Relaxed structures: Fd-3m ScNi2(110) on Pbcn Mo2C(010)

3 cells of ScNi2(110) on 4 of Mo2C(010), with [1-10] along [100]; the film is strained by +1.5% and −2.4% in the plane and +0.2% along its normal. The learned potential PET-MAD placed the film on the substrate, for up to three pairs of terminations. DFT then relaxed up to 6 Å on each side of the interface, with the rest of the substrate held and the rest of the film rigid, and the same atoms of each slab alone.

The interface (32 C, 64 Mo, 60 Ni and 30 Sc atoms), relaxed in r2SCAN+rVV10:
186
Lattice="4.7209 0 0 0 20.829 0 0 0 35.84" pbc="T T F"
C 2.359 1.304 6.628
C 2.359 6.511 6.628
C 2.359 11.718 6.628
C 2.359 16.925 6.628
Mo 3.339 3.021 6.849
Mo 3.339 8.228 6.849
Mo 3.339 13.435 6.849
Mo 3.339 18.642 6.849
Mo 1.391 4.79 6.85
Mo 1.391 9.997 6.85
Mo 1.391 15.204 6.85
Mo 1.391 20.411 6.85
Mo 3.511 0.409 8.221
Mo 1.208 2.192 8.222
C 0.002 3.905 8.157
Mo 3.511 5.616 8.221
Mo 1.208 7.399 8.222
C 0.002 9.113 8.157
Mo 3.511 10.823 8.221
Mo 1.208 12.607 8.222
C 0.002 14.32 8.157
Mo 3.511 16.031 8.221
Mo 1.208 17.814 8.222
C 0.002 19.527 8.157
C 4.72 1.301 9.704
Mo 3.523 3.012 9.676
Mo 1.195 4.797 9.678
C 4.72 6.508 9.704
Mo 3.523 8.219 9.676
Mo 1.195 10.004 9.678
C 4.72 11.715 9.704
Mo 3.523 13.427 9.676
Mo 1.195 15.211 9.678
C 4.72 16.923 9.704
Mo 3.523 18.634 9.676
Mo 1.195 20.419 9.678
Mo 3.566 0.409 11.221
Mo 1.155 2.193 11.222
C 2.361 3.904 11.214
Mo 3.566 5.616 11.221
Mo 1.155 7.4 11.222
C 2.361 9.112 11.214
Mo 3.566 10.823 11.221
Mo 1.155 12.608 11.222
C 2.361 14.319 11.214
Mo 3.566 16.031 11.221
Mo 1.155 17.815 11.222
C 2.361 19.526 11.214
C 2.35 1.288 12.699
Mo 3.567 2.992 12.657
Mo 1.154 4.791 12.696
C 2.35 6.512 12.672
Mo 3.564 8.226 12.687
Mo 1.167 10.021 12.682
C 2.365 11.736 12.714
Mo 3.565 13.448 12.73
Mo 1.173 15.193 12.734
C 2.369 16.906 12.719
Mo 3.556 18.628 12.7
Mo 1.158 20.397 12.707
Mo 1.194 2.178 14.249
C 4.701 3.884 14.18
Mo 3.493 5.599 14.188
Mo 1.207 7.372 14.232
C 0.043 9.119 14.186
Mo 3.538 10.839 14.244
C 4.711 19.516 14.217
Mo 3.481 0.41 14.268
Mo 1.227 12.62 14.306
C 0.013 14.318 14.296
Mo 3.523 16.02 14.308
Mo 1.212 17.803 14.256
Mo 3.427 3.012 15.574
Mo 3.537 8.224 15.614
Mo 1.082 4.746 15.736
C 4.665 6.47 15.703
Mo 1.245 9.971 15.696
Mo 3.505 18.64 15.698
Mo 1.183 20.43 15.688
C 0.076 1.373 15.801
C 0.005 11.704 15.759
Mo 3.539 13.451 15.828
Mo 1.218 15.179 15.825
C 0.037 16.93 15.77
Mo 3.218 5.689 17.021
Mo 3.425 0.501 17.075
Mo 1.21 7.379 17.094
C 2.479 9.028 17.205
Mo 3.565 10.801 17.227
Mo 1.317 12.483 17.216
Mo 3.471 16.121 17.221
Mo 1.224 17.83 17.241
C 2.321 19.564 17.23
Mo 1.38 2.107 17.436
C 2.263 3.904 17.372
C 2.394 14.304 17.64
Ni 3.946 3.168 17.951
Ni 1.155 9.699 18.298
Ni 3.759 19.064 18.302
Ni 3.681 13.079 18.447
Ni 1.143 15.56 18.442
Ni 4.299 5.838 18.956
Sc 3.762 8.479 19.038
Sc 1.257 20.188 19.14
Ni 2.406 3.998 19.496
Ni 0.038 11.13 19.644
Ni 0.137 17.536 19.618
Ni 2.481 17.534 19.62
Sc 3.649 1.3 19.733
Ni 2.433 11.127 19.663
Sc 1.629 6.601 19.842
Sc 1.282 13.419 19.907
Sc 3.605 15.227 19.914
Ni 0.119 3.829 19.975
Ni 1.367 2.085 20.786
Ni 1.306 9.244 20.752
Ni 3.664 19.385 20.754
Ni 3.632 12.672 20.98
Ni 1.277 15.995 20.967
Ni 3.641 5.518 21.09
Sc 3.655 9.861 21.893
Sc 1.296 18.74 21.912
Ni 0.139 0.375 22.005
Ni 2.49 0.357 22.031
Sc 3.649 2.987 22.111
Ni 0.139 7.385 22.052
Ni 2.514 7.417 22.125
Sc 1.302 4.758 22.156
Sc 1.286 11.65 22.19
Ni 0.105 14.326 22.229
Ni 2.463 14.325 22.239
Sc 3.655 16.977 22.192
Ni 1.303 2.109 23.253
Ni 1.289 9.117 23.263
Ni 3.654 12.55 23.335
Ni 1.294 16.089 23.333
Ni 3.674 19.517 23.265
Ni 3.666 5.696 23.381
Sc 3.664 1.308 24.512
Ni 0.125 3.901 24.513
Ni 2.483 3.895 24.511
Sc 1.303 6.49 24.512
Sc 3.664 8.251 24.512
Ni 0.125 10.845 24.513
Ni 2.483 10.838 24.511
Sc 1.303 13.433 24.512
Sc 3.664 15.194 24.512
Ni 0.125 17.788 24.513
Ni 2.483 17.78 24.511
Sc 1.303 20.376 24.512
Ni 1.303 2.147 25.72
Ni 3.663 5.647 25.719
Ni 1.303 9.09 25.72
Ni 3.663 12.59 25.719
Ni 1.303 16.033 25.72
Ni 3.663 19.533 25.719
Sc 3.667 3.029 26.837
Sc 1.307 4.768 26.837
Sc 3.667 9.972 26.837
Sc 1.307 11.711 26.837
Sc 3.667 16.915 26.837
Sc 1.307 18.654 26.837
Ni 0.121 0.424 26.927
Ni 2.483 0.429 26.928
Ni 0.121 7.367 26.927
Ni 2.483 7.372 26.928
Ni 0.121 14.31 26.927
Ni 2.483 14.315 26.928
Ni 1.301 2.036 28.226
Ni 3.661 5.759 28.229
Ni 1.301 8.979 28.226
Ni 3.661 12.702 28.229
Ni 1.301 15.922 28.226
Ni 3.661 19.645 28.229
Ni 0.122 3.9 29.032
Ni 2.482 3.894 29.028
Ni 0.122 10.843 29.032
Ni 2.482 10.837 29.028
Ni 0.122 17.786 29.032
Ni 2.482 17.78 29.028
Sc 3.667 1.443 29.252
Sc 1.304 6.355 29.253
Sc 3.667 8.386 29.252
Sc 1.304 13.298 29.253
Sc 3.667 15.329 29.252
Sc 1.304 20.241 29.253

The strained slab of Fd-3m ScNi2(110) alone (60 Ni and 30 Sc atoms), relaxed in r2SCAN+rVV10:
90
Lattice="4.7209 0 0 0 20.829 0 0 0 24" pbc="T T F"
Ni 1.313 1.993 6.68
Ni 3.674 5.785 6.68
Ni 1.313 8.936 6.68
Ni 3.674 12.728 6.68
Ni 1.313 15.88 6.68
Ni 3.674 19.671 6.68
Sc 3.674 1.373 7.624
Sc 1.313 6.405 7.622
Sc 3.674 8.316 7.624
Sc 1.313 13.348 7.622
Sc 3.674 15.259 7.624
Sc 1.313 20.291 7.622
Ni 0.133 3.89 7.811
Ni 2.493 3.889 7.811
Ni 0.133 10.833 7.811
Ni 2.493 10.832 7.811
Ni 0.133 17.776 7.811
Ni 2.493 17.775 7.811
Ni 1.313 2.151 8.956
Ni 3.673 5.628 8.955
Ni 1.313 9.094 8.956
Ni 3.673 12.571 8.955
Ni 1.313 16.037 8.956
Ni 3.673 19.514 8.955
Ni 0.133 0.418 10.142
Ni 2.493 0.418 10.142
Sc 3.674 2.999 10.148
Sc 1.313 4.781 10.148
Ni 0.133 7.361 10.142
Ni 2.493 7.361 10.142
Sc 3.674 9.942 10.148
Sc 1.313 11.724 10.148
Ni 0.133 14.304 10.142
Ni 2.493 14.304 10.142
Sc 3.674 16.885 10.148
Sc 1.313 18.667 10.148
Ni 1.312 2.146 11.354
Ni 3.673 5.632 11.354
Ni 1.312 9.089 11.354
Ni 3.673 12.575 11.354
Ni 1.312 16.032 11.354
Ni 3.673 19.518 11.354
Sc 3.675 1.3 12.557
Ni 0.136 3.893 12.559
Ni 2.494 3.886 12.557
Sc 1.313 6.482 12.557
Sc 3.675 8.242 12.557
Ni 0.136 10.836 12.559
Ni 2.494 10.829 12.557
Sc 1.313 13.425 12.557
Sc 3.675 15.186 12.557
Ni 0.136 17.779 12.559
Ni 2.494 17.772 12.557
Sc 1.313 20.368 12.557
Ni 1.314 2.138 13.765
Ni 3.673 5.638 13.764
Ni 1.314 9.081 13.765
Ni 3.673 12.582 13.764
Ni 1.314 16.024 13.765
Ni 3.673 19.524 13.764
Sc 3.678 3.021 14.882
Sc 1.317 4.759 14.883
Sc 3.678 9.963 14.882
Sc 1.317 11.702 14.883
Sc 3.678 16.907 14.882
Sc 1.317 18.645 14.883
Ni 0.132 0.415 14.972
Ni 2.494 0.42 14.973
Ni 0.132 7.358 14.972
Ni 2.494 7.363 14.973
Ni 0.132 14.301 14.972
Ni 2.494 14.306 14.973
Ni 1.312 2.028 16.272
Ni 3.672 5.75 16.274
Ni 1.312 8.971 16.272
Ni 3.672 12.693 16.274
Ni 1.312 15.914 16.272
Ni 3.672 19.636 16.274
Ni 0.132 3.891 17.077
Ni 2.492 3.886 17.073
Ni 0.132 10.834 17.077
Ni 2.492 10.829 17.073
Ni 0.132 17.777 17.077
Ni 2.492 17.772 17.073
Sc 3.677 1.434 17.298
Sc 1.315 6.346 17.298
Sc 3.677 8.377 17.298
Sc 1.315 13.289 17.298
Sc 3.677 15.32 17.298
Sc 1.315 20.232 17.298

The interface (32 C, 64 Mo, 60 Ni and 30 Sc atoms), relaxed in r2SCAN+rVV10:
186
Lattice="4.7209 0 0 0 20.829 0 0 0 35.84" pbc="T T F"
C 2.359 3.9 6.594
C 2.359 9.107 6.594
C 2.359 14.315 6.594
C 2.359 19.522 6.594
Mo 3.609 0.239 6.927
Mo 1.107 2.352 6.928
Mo 3.609 5.447 6.927
Mo 1.107 7.559 6.928
Mo 3.609 10.654 6.927
Mo 1.107 12.766 6.928
Mo 3.609 15.861 6.927
Mo 1.107 17.974 6.928
C 2.36 1.297 8.124
Mo 3.623 3.008 8.141
Mo 1.098 4.793 8.14
C 2.36 6.504 8.124
Mo 3.623 8.215 8.141
Mo 1.098 10.001 8.14
C 2.36 11.711 8.124
Mo 3.623 13.423 8.141
Mo 1.098 15.208 8.14
C 2.36 16.919 8.124
Mo 3.623 18.63 8.141
Mo 1.098 20.415 8.14
Mo 3.509 0.425 9.716
Mo 1.21 2.175 9.716
C 0 3.903 9.725
Mo 3.509 5.632 9.716
Mo 1.21 7.382 9.716
C 0 9.111 9.725
Mo 3.509 10.839 9.716
Mo 1.21 12.59 9.716
C 0 14.318 9.725
Mo 3.509 16.047 9.716
Mo 1.21 17.797 9.716
C 0 19.525 9.725
C 0 1.301 11.184
Mo 3.513 3.016 11.182
Mo 1.206 4.793 11.185
C 0 6.508 11.184
Mo 3.513 8.223 11.182
Mo 1.206 10.001 11.185
C 0 11.716 11.184
Mo 3.513 13.43 11.182
Mo 1.206 15.208 11.185
C 0 16.923 11.184
Mo 3.513 18.637 11.182
Mo 1.206 20.415 11.185
Mo 3.571 0.405 12.726
Mo 1.163 2.165 12.735
C 2.357 3.888 12.724
Mo 3.55 5.614 12.715
Mo 1.13 7.383 12.712
C 2.328 9.121 12.709
Mo 3.555 10.845 12.717
Mo 1.154 12.619 12.722
C 2.367 14.336 12.738
C 2.375 19.508 12.738
Mo 3.578 16.042 12.757
Mo 1.167 17.796 12.751
Mo 3.553 8.191 14.089
Mo 1.091 10.02 14.143
C 2.375 1.292 14.228
Mo 3.583 3.028 14.189
Mo 1.107 4.756 14.164
C 2.32 6.487 14.2
C 2.349 11.729 14.205
Mo 3.587 13.448 14.196
Mo 3.584 18.639 14.239
Mo 1.175 20.401 14.194
Mo 1.177 15.197 14.254
C 2.391 16.914 14.275
Mo 1.107 7.352 15.688
C 4.639 9.099 15.652
Mo 3.56 0.391 15.752
Mo 1.281 2.22 15.795
C 4.699 3.912 15.789
Mo 3.437 5.638 15.778
Mo 3.465 10.839 15.75
Mo 1.225 12.59 15.771
C 4.72 14.303 15.8
Mo 1.247 17.763 15.839
C 0.065 19.508 15.76
Mo 3.562 16.058 15.86
Mo 3.283 8.194 16.877
Mo 1.22 9.931 16.99
Mo 3.454 2.899 17.072
Mo 1.149 5.022 17.05
Mo 1.299 15.22 17.127
C 0.137 1.317 17.247
C 0.019 11.652 17.242
Mo 3.534 13.296 17.192
Mo 3.58 18.652 17.191
Mo 1.311 20.393 17.167
C 4.582 6.549 17.428
C 0.017 16.866 17.612
Ni 1.539 12.013 18.326
Ni 3.603 0.57 18.36
Ni 1.3 18.046 18.448
Ni 3.667 15.43 18.494
Ni 4.403 8.051 18.818
Ni 1.835 3.982 18.929
Sc 3.85 10.853 19.119
Sc 1.414 1.57 19.225
Ni 0.427 5.967 19.466
Ni 2.503 19.872 19.637
Ni 2.793 6.183 19.714
Sc 1.769 8.857 19.72
Ni 0.255 13.425 19.709
Ni 2.639 13.463 19.689
Ni 0.175 19.915 19.695
Sc 3.998 3.535 19.885
Sc 1.353 15.773 19.919
Sc 3.717 17.592 19.853
Ni 3.752 0.897 20.829
Ni 1.496 11.545 20.77
Ni 3.945 7.889 21.019
Ni 3.771 15.012 20.991
Ni 1.368 18.322 20.983
Ni 1.519 4.577 21.08
Sc 3.822 12.206 21.938
Sc 1.406 0.233 22.002
Ni 0.3 2.716 22.13
Ni 2.644 2.728 22.118
Sc 1.496 7.105 22.078
Ni 0.333 9.723 22.059
Ni 2.698 9.728 22.069
Sc 3.846 5.393 22.151
Sc 1.444 13.99 22.206
Ni 2.587 16.65 22.237
Sc 3.764 19.285 22.198
Ni 0.227 16.661 22.258
Ni 3.802 1.009 23.311
Ni 1.468 11.441 23.277
Ni 1.457 4.447 23.393
Ni 3.829 8.013 23.366
Ni 3.796 14.88 23.354
Ni 1.435 18.413 23.356
Sc 1.453 1.878 24.541
Sc 3.815 3.639 24.541
Ni 0.276 6.232 24.542
Ni 2.633 6.225 24.54
Sc 1.453 8.821 24.541
Sc 3.815 10.582 24.541
Ni 0.276 13.175 24.542
Ni 2.633 13.168 24.54
Sc 1.453 15.764 24.541
Sc 3.815 17.525 24.541
Ni 0.276 20.118 24.542
Ni 2.633 20.111 24.54
Ni 3.813 1.035 25.748
Ni 1.454 4.478 25.749
Ni 3.813 7.978 25.748
Ni 1.454 11.421 25.749
Ni 3.813 14.921 25.748
Ni 1.454 18.364 25.749
Sc 1.457 0.156 26.867
Sc 3.817 5.36 26.866
Sc 1.457 7.099 26.867
Sc 3.817 12.303 26.866
Sc 1.457 14.042 26.867
Sc 3.817 19.246 26.866
Ni 0.272 2.755 26.956
Ni 2.634 2.759 26.957
Ni 0.272 9.698 26.956
Ni 2.634 9.702 26.957
Ni 0.272 16.641 26.956
Ni 2.634 16.645 26.957
Ni 3.812 1.146 28.258
Ni 1.451 4.367 28.255
Ni 3.812 8.089 28.258
Ni 1.451 11.31 28.255
Ni 3.812 15.032 28.258
Ni 1.451 18.253 28.255
Ni 0.272 6.231 29.061
Ni 2.632 6.225 29.057
Ni 0.272 13.174 29.061
Ni 2.632 13.168 29.057
Ni 0.272 20.117 29.061
Ni 2.632 20.111 29.057
Sc 1.455 1.743 29.282
Sc 3.817 3.774 29.282
Sc 1.455 8.686 29.282
Sc 3.817 10.717 29.282
Sc 1.455 15.629 29.282
Sc 3.817 17.66 29.282

The interface (32 C, 64 Mo, 60 Ni and 30 Sc atoms), relaxed in r2SCAN+rVV10:
186
Lattice="4.7209 0 0 0 20.829 0 0 0 38.4" pbc="T T F"
C 2.359 3.9 7.686
C 2.359 9.107 7.686
C 2.359 14.315 7.686
C 2.359 19.522 7.686
Mo 3.609 0.239 8.019
Mo 1.107 2.352 8.021
Mo 3.609 5.447 8.019
Mo 1.107 7.559 8.021
Mo 3.609 10.654 8.019
Mo 1.107 12.766 8.021
Mo 3.609 15.861 8.019
Mo 1.107 17.974 8.021
C 2.36 1.297 9.217
Mo 3.623 3.008 9.233
Mo 1.098 4.793 9.233
C 2.36 6.504 9.217
Mo 3.623 8.215 9.233
Mo 1.098 10.001 9.233
C 2.36 11.711 9.217
Mo 3.623 13.423 9.233
Mo 1.098 15.208 9.233
C 2.36 16.919 9.217
Mo 3.623 18.63 9.233
Mo 1.098 20.415 9.233
Mo 3.509 0.425 10.809
Mo 1.21 2.175 10.809
C 0 3.903 10.818
Mo 3.509 5.632 10.809
Mo 1.21 7.382 10.809
C 0 9.111 10.818
Mo 3.509 10.839 10.809
Mo 1.21 12.59 10.809
C 0 14.318 10.818
Mo 3.509 16.047 10.809
Mo 1.21 17.797 10.809
C 0 19.525 10.818
C 0 1.301 12.277
Mo 3.513 3.016 12.275
Mo 1.206 4.793 12.278
C 0 6.508 12.277
Mo 3.513 8.223 12.275
Mo 1.206 10.001 12.278
C 0 11.716 12.277
Mo 3.513 13.43 12.275
Mo 1.206 15.208 12.278
C 0 16.923 12.277
Mo 3.513 18.637 12.275
Mo 1.206 20.415 12.278
Mo 3.526 0.419 13.814
Mo 1.127 2.184 13.816
C 2.346 3.908 13.818
Mo 3.574 5.63 13.83
Mo 1.174 7.407 13.85
C 2.397 9.111 13.847
Mo 3.605 10.822 13.846
Mo 1.189 12.575 13.821
C 2.38 14.306 13.805
Mo 3.559 16.044 13.798
Mo 1.123 17.815 13.801
C 2.318 19.537 13.811
Mo 3.537 2.972 15.25
Mo 1.111 4.818 15.244
Mo 1.151 15.21 15.222
Mo 3.508 18.637 15.246
C 2.287 1.276 15.32
C 2.404 6.507 15.333
Mo 1.223 10.005 15.332
C 2.443 11.716 15.338
Mo 3.632 13.443 15.251
C 2.313 16.936 15.282
Mo 1.064 20.379 15.292
Mo 3.635 8.25 15.354
C 4.678 3.854 16.793
Mo 1.325 12.683 16.84
C 0.059 14.369 16.805
Mo 3.496 16.058 16.787
Mo 1.089 17.83 16.808
Mo 3.365 0.407 16.893
Mo 1.084 2.079 16.861
Mo 3.554 5.612 16.9
Mo 1.324 7.382 16.899
Mo 3.619 10.861 16.924
C 4.531 19.504 16.865
C 0.141 9.138 16.964
Mo 3.36 2.929 18.124
Mo 1.295 4.667 18.108
Mo 1.271 15.428 18.127
Mo 3.234 18.466 18.141
Mo 3.647 13.467 18.198
Mo 0.969 20.488 18.208
Mo 3.76 8.095 18.345
Mo 1.376 10.165 18.329
C 0.13 6.363 18.402
C 0.224 11.861 18.391
C 4.599 16.924 18.405
C 4.49 1.254 18.605
Ni 1.153 2.176 19.575
Ni 3.473 15.934 19.601
Sc 1.6 6.831 20.009
Sc 1.45 13.146 20.005
Sc 4.006 4.971 20.102
Sc 0.579 18.374 20.081
Sc 2.997 20.532 20.059
Sc 3.841 11.316 20.174
Ni 2.769 9.058 20.349
Ni 3.564 2.166 20.397
Ni 0.434 9.105 20.396
Ni 1.145 15.859 20.472
Ni 1.89 3.95 21.025
Ni 0.335 0.376 21.13
Ni 4.142 14.154 21.085
Ni 2.616 17.689 21.168
Ni 4.061 7.334 21.357
Ni 1.663 10.815 21.394
Ni 0.719 5.602 22.441
Sc 2.198 1.318 22.477
Sc 4.492 3.088 22.478
Ni 3.054 5.577 22.527
Ni 3.036 12.512 22.505
Sc 2.097 15.004 22.486
Sc 4.518 16.813 22.544
Ni 3.624 19.437 22.458
Ni 1.267 19.492 22.472
Sc 1.827 8.153 22.638
Ni 0.654 12.549 22.558
Sc 4.187 9.92 22.687
Ni 4.567 0.405 23.617
Ni 1.994 3.835 23.644
Ni 2.194 17.713 23.645
Ni 4.288 7.277 23.728
Ni 1.899 10.822 23.74
Ni 4.332 14.289 23.672
Ni 0.89 2.113 24.928
Ni 3.255 2.117 24.855
Sc 4.356 4.7 24.908
Ni 3.13 9.039 24.94
Ni 0.774 9.063 24.946
Sc 1.987 13.415 24.926
Ni 0.89 16 24.873
Ni 3.243 16.008 24.949
Sc 4.484 18.611 24.889
Sc 2.125 20.363 24.867
Sc 1.985 6.421 24.953
Sc 4.336 11.699 24.959
Ni 4.392 0.374 26.099
Ni 2.031 3.858 26.098
Ni 4.392 7.317 26.099
Ni 2.031 10.801 26.098
Ni 4.392 14.26 26.099
Ni 2.031 17.744 26.098
Sc 2.032 1.233 27.328
Sc 4.393 3.001 27.328
Ni 0.852 5.59 27.315
Ni 3.212 5.587 27.314
Sc 2.032 8.176 27.328
Sc 4.393 9.944 27.328
Ni 0.852 12.533 27.315
Ni 3.212 12.53 27.314
Sc 2.032 15.119 27.328
Sc 4.393 16.887 27.328
Ni 0.852 19.476 27.315
Ni 3.212 19.473 27.314
Ni 4.392 0.367 28.486
Ni 2.031 3.866 28.486
Ni 4.392 7.31 28.486
Ni 2.031 10.809 28.486
Ni 4.392 14.253 28.486
Ni 2.031 17.752 28.486
Ni 0.851 2.116 29.641
Ni 3.211 2.118 29.643
Ni 0.851 9.059 29.641
Ni 3.211 9.061 29.643
Ni 0.851 16.002 29.641
Ni 3.211 16.004 29.643
Sc 2.035 6.548 29.85
Sc 2.035 13.491 29.85
Sc 2.035 20.434 29.85
Sc 4.394 4.625 29.854
Sc 4.394 11.568 29.854
Sc 4.394 18.511 29.854
Ni 4.395 0.241 30.77
Ni 2.035 3.996 30.768
Ni 4.395 7.184 30.77
Ni 2.035 10.939 30.768
Ni 4.395 14.127 30.77
Ni 2.035 17.882 30.768

The strained slab of Fd-3m ScNi2(110) alone (60 Ni and 30 Sc atoms), relaxed in r2SCAN+rVV10:
90
Lattice="4.7209 0 0 0 20.829 0 0 0 24" pbc="T T F"
Sc 4.395 4.572 6.685
Sc 2.034 6.601 6.685
Sc 4.394 11.514 6.685
Sc 2.034 13.543 6.686
Sc 4.395 18.458 6.684
Sc 2.035 20.487 6.685
Ni 0.854 2.114 6.895
Ni 3.215 2.116 6.895
Ni 0.852 9.059 6.895
Ni 3.212 9.057 6.895
Ni 0.854 16.001 6.894
Ni 3.214 16.001 6.894
Ni 4.394 0.262 7.713
Ni 2.034 3.968 7.713
Ni 4.394 7.205 7.713
Ni 2.034 10.911 7.712
Ni 4.394 14.149 7.713
Ni 2.034 17.854 7.712
Ni 0.854 5.587 9.011
Ni 3.214 5.586 9.011
Ni 0.853 12.529 9.01
Ni 3.214 12.53 9.01
Ni 0.854 19.473 9.01
Ni 3.214 19.472 9.011
Sc 2.034 1.242 9.101
Sc 4.394 2.988 9.101
Sc 2.033 8.185 9.101
Sc 4.394 9.932 9.101
Sc 2.034 15.128 9.101
Sc 4.394 16.874 9.1
Ni 4.394 0.368 10.212
Ni 2.034 3.862 10.211
Ni 4.394 7.311 10.212
Ni 2.034 10.805 10.211
Ni 4.394 14.254 10.212
Ni 2.034 17.748 10.211
Ni 0.854 2.115 11.437
Ni 3.214 2.115 11.437
Sc 4.395 4.726 11.447
Sc 2.034 6.447 11.447
Ni 0.854 9.058 11.437
Ni 3.214 9.058 11.437
Sc 4.394 11.67 11.447
Sc 2.034 13.39 11.447
Ni 0.854 16.001 11.437
Ni 3.214 16.001 11.437
Sc 4.395 18.612 11.447
Sc 2.034 20.333 11.447
Ni 4.395 0.373 12.627
Ni 2.033 3.857 12.626
Ni 4.395 7.316 12.627
Ni 2.033 10.8 12.626
Ni 4.395 14.259 12.627
Ni 2.033 17.743 12.626
Ni 0.855 5.589 13.843
Ni 3.214 5.586 13.841
Ni 0.855 12.532 13.843
Ni 3.214 12.529 13.841
Ni 0.855 19.475 13.843
Ni 3.214 19.472 13.841
Sc 2.035 1.232 13.856
Sc 4.396 3 13.856
Sc 2.035 8.175 13.856
Sc 4.396 9.943 13.856
Sc 2.035 15.118 13.856
Sc 4.396 16.886 13.856
Ni 4.395 0.366 15.014
Ni 2.034 3.865 15.014
Ni 4.395 7.309 15.014
Ni 2.034 10.808 15.014
Ni 4.395 14.252 15.014
Ni 2.034 17.751 15.014
Ni 0.853 2.115 16.169
Ni 3.213 2.117 16.171
Ni 0.853 9.059 16.169
Ni 3.213 9.06 16.171
Ni 0.853 16.002 16.169
Ni 3.213 16.003 16.171
Sc 4.396 4.625 16.382
Sc 2.037 6.547 16.378
Sc 4.396 11.568 16.382
Sc 2.037 13.49 16.378
Sc 4.396 18.511 16.382
Sc 2.037 20.433 16.378
Ni 4.397 0.24 17.298
Ni 2.037 3.995 17.296
Ni 4.397 7.183 17.298
Ni 2.037 10.938 17.296
Ni 4.397 14.126 17.298
Ni 2.037 17.881 17.296
